Computed properties of AgCr2BiBr8 (I422)

This crystal was modelled from AgCu2BiF8 (I422; itself a constructed crystal) by replacing Cu by Cr, then replacing F by Br.

Method
Structure relaxed by HSE06 in our DFT code. Relaxed separately: r2SCAN (our DFT code).

Computing times, on virtual CPUs of a shared AMD EPYC server
Method | k-points | One run
HSE06 (our DFT code) | 3×3×3 | 2 min on 2 CPUs
r2SCAN (our DFT code) | 5×5×5 | 3.3 min on 1 CPU
r2SCAN+rVV10 (our DFT code) | 5×5×5 | 89 s on 2 CPUs
PBEsol+DMFT (w2dynamics) | 6×6×6 | not given
One run is the wall time to compute the 12-atom cell from scratch, at fixed geometry with those k-points, plus any analysis of its bands, orbitals and charges, which differs between methods. Semilocal runs correct the energies, forces and stresses of HSE06 (our DFT code) for a coarse k-mesh, and a single run's time leaves them out. DMFT's k-points and times are for primitive cells, which can have fewer atoms, and one run covers its bands and all the iterations of its loop.

A machine-learned potential finds that this structure, once disturbed, distorts and gains at least 11 meV per atom. Spin-orbit coupling is left out of the properties listed below, though the crystal holds Bi. The formation energy's elemental references include the Br2 molecule. Bulk AgCr2BiBr8 was computed with parallel spins. At its relaxed geometry under PBEsol, the lower of two antiparallel starts ends about 25 meV per magnetic atom lower, so the moment, gap and stability given are not the ground state's.

Structure
The crystal is tetragonal (I422). Its primitive cell in extended XYZ format, in Å:
12
Lattice="-3.559 3.559 6.7093 3.559 -3.559 6.7093 3.559 3.559 -6.7093" pbc="T T T"
Br 1.263 2.244 8.305
Br 1.315 4.822 1.595
Br 2.296 1.315 1.595
Br 2.244 -1.263 8.305
Br 4.822 1.315 -1.595
Br 1.315 2.296 -1.595
Br -1.263 2.244 5.114
Br 2.244 1.263 5.114
Cr 0 3.559 3.355
Cr 3.559 0 3.355
Ag 0 0 0
Bi 0 0 6.709

Properties
Band gap (eV): HSE06 gives 2.79, r2SCAN gives 1.26
Formation energy (eV/atom): HSE06 gives −0.859, r2SCAN gives −0.871
Spin moment per atom (μB): HSE06 gives 0.67, r2SCAN gives 0.67
Volume per atom (Å³): HSE06 gives 28.33, r2SCAN gives 28.03

LDA in the program GPAW disagrees on the band gap, giving 0.47 eV. PBEsol in our DFT code disagrees on the formation energy, giving −0.613 eV/atom. Dynamical mean-field theory (PBEsol+DMFT in w2dynamics; U = 5.7 eV and J = 0.7 eV on Cr d; a static U of 3 eV on Br p) describes the paramagnet at 600 K. Such results depend on U and J, and a gap is typically 0.6 eV off. The paramagnet is an insulator, whose states are 49% Cr d just below the gap and 60% just above. It has a gap of about 1.9 eV and unscreened d moments of up to 4.1 μB.

Stability
At 0 K, HSE06 finds a vibration that is very soft or unstable.